Relaxed structures: Li3LaAt6

One point defect at a time was put into Li3LaAt6: Li vacancy (site 3 of 3); At vacancy (site 3 of 3). The perfect cell has 30 atoms. Its lattice was held, and the atoms relaxed.

A neutral Li vacancy (site 3 of 3) in Li3LaAt6 (C2), 30-atom cell, relaxed in r2SCAN:
{"group": "C2", "cell": {"a": 14.957, "b": 13.616, "c": 12.711, "beta": 115.09}, "sites": [["At", "4c", 0.0013, 0.3221, 0.7576], ["At", "4c", 0.0013, 0.672, 0.2476], ["At", "4c", 0.0021, 0.003, 0.2579], ["At", "4c", 0.1637, 0.5, 0.0767], ["At", "4c", 0.1638, 0.1677, 0.5877], ["At", "4c", 0.1685, 0.1686, 0.0785], ["At", "4c", 0.1685, 0.8244, 0.0885], ["At", "4c", 0.1694, 0.8225, 0.58], ["At", "4c", 0.1766, 0.4991, 0.5971], ["La", "2a", 0, 0.9953, 0], ["La", "4c", 0.1647, 0.4968, 0.3367], ["Li", "2a", 0, 0.3202, 0], ["Li", "2a", 0, 0.6636, 0], ["Li", "4c", 0.1684, 0.1483, 0.8336], ["Li", "4c", 0.1695, 0.1653, 0.336], ["Li", "4c", 0.1725, 0.8241, 0.3402]]}

A neutral Li vacancy (site 3 of 3) in Li3LaAt6 (C2), 30-atom cell, relaxed in PBEsol:
{"group": "C2", "cell": {"a": 14.585, "b": 13.254, "c": 12.401, "beta": 115.14}, "sites": [["At", "4c", 0.0014, 0.6739, 0.7534], ["At", "4c", 0.0022, 0.0007, 0.2614], ["At", "4c", 0.004, 0.321, 0.757], ["At", "4c", 0.1607, 0.1697, 0.5845], ["At", "4c", 0.1637, 0.4981, 0.0737], ["At", "4c", 0.1655, 0.8211, 0.5799], ["At", "4c", 0.1713, 0.8233, 0.088], ["At", "4c", 0.1715, 0.1706, 0.0815], ["At", "4c", 0.1744, 0.4985, 0.5997], ["La", "2a", 0, 0.9957, 0], ["La", "4c", 0.1653, 0.4971, 0.3374], ["Li", "2a", 0, 0.322, 0], ["Li", "2a", 0, 0.6635, 0], ["Li", "4c", 0.1683, 0.1487, "5/6"], ["Li", "4c", 0.169, 0.1648, 0.3358], ["Li", "4c", 0.172, 0.8252, 0.3392]]}

A neutral At vacancy (site 3 of 3) in Li3LaAt6 (C2), 30-atom cell, spin-polarized, relaxed in r2SCAN:
29
Lattice="-1.3047 -6.8079 -7.3639 -1.3047 6.8079 -7.3639 10.3945 0 -7.3155" pbc="T T T"
At 8.061 -0.217 -16.597
At 3.802 -2.127 -16.466
At 3.975 2.23 -16.545
La 5.232 -4.488 -14.704
Li 1.281 -1.93 -14.712
Li 9.081 6.733 -14.706
Li 5.011 -0.02 -14.584
At -1.222 -2.19 -12.99
At 6.566 -2.117 -12.926
At 6.383 2.192 -12.885
At 2.558 -4.494 -12.792
At 2.429 0.069 -12.808
At 6.443 6.748 -12.802
Li -0.054 0.433 -11.096
Li 3.925 -6.536 -11.021
Li 7.727 0.258 -10.987
At 5.24 -0.022 -9.235
At 9.216 2.182 -9.19
At 9.023 -2.195 -9.132
At 1.463 2.091 -9.141
La 2.47 -4.368 -7.472
Li 6.488 -2.043 -7.365
La -1.302 2.252 -7.395
Li -1.057 -2.168 -7.29
Li 2.569 0.171 -7.036
At 3.94 -2.101 -5.622
At -0.192 -4.608 -5.549
At -0.016 -0.058 -5.445
At 2.623 -0.03 -1.949

A neutral At vacancy (site 3 of 3) in Li3LaAt6 (C2), 30-atom cell, spin-polarized, relaxed in PBEsol:
29
Lattice="-1.2682 -6.6271 -7.1813 -1.2682 6.6271 -7.1813 10.1391 0 -7.1404" pbc="T T T"
At 7.775 -4.419 -16.158
At 7.717 -0.134 -16.188
At 3.929 2.207 -16.183
At 3.724 -2.054 -16.12
La 5.093 -4.391 -14.357
Li 1.281 -1.997 -14.342
Li 5.046 0.014 -14.335
La 8.87 2.241 -14.306
Li 8.848 -2.086 -14.237
At -1.167 -2.073 -12.566
At 2.443 -4.366 -12.48
At 6.366 -2.05 -12.534
At 2.45 0.047 -12.481
At 6.19 2.179 -12.508
At 6.337 6.559 -12.46
Li 3.813 -6.422 -10.765
Li -0.053 0.317 -10.845
Li 7.611 0.211 -10.735
At 5.044 -0.073 -9.014
At 1.42 2.089 -8.959
At 8.805 -2.072 -8.938
La 2.472 -4.298 -7.263
Li 6.345 -2.049 -7.154
Li 2.582 0.095 -7.017
At -0.174 -4.423 -5.391
At 3.872 -2.069 -5.395
At 0.009 -0.094 -5.332
At 2.531 -0.056 -1.902
Li 0.001 -0.004 -0.006
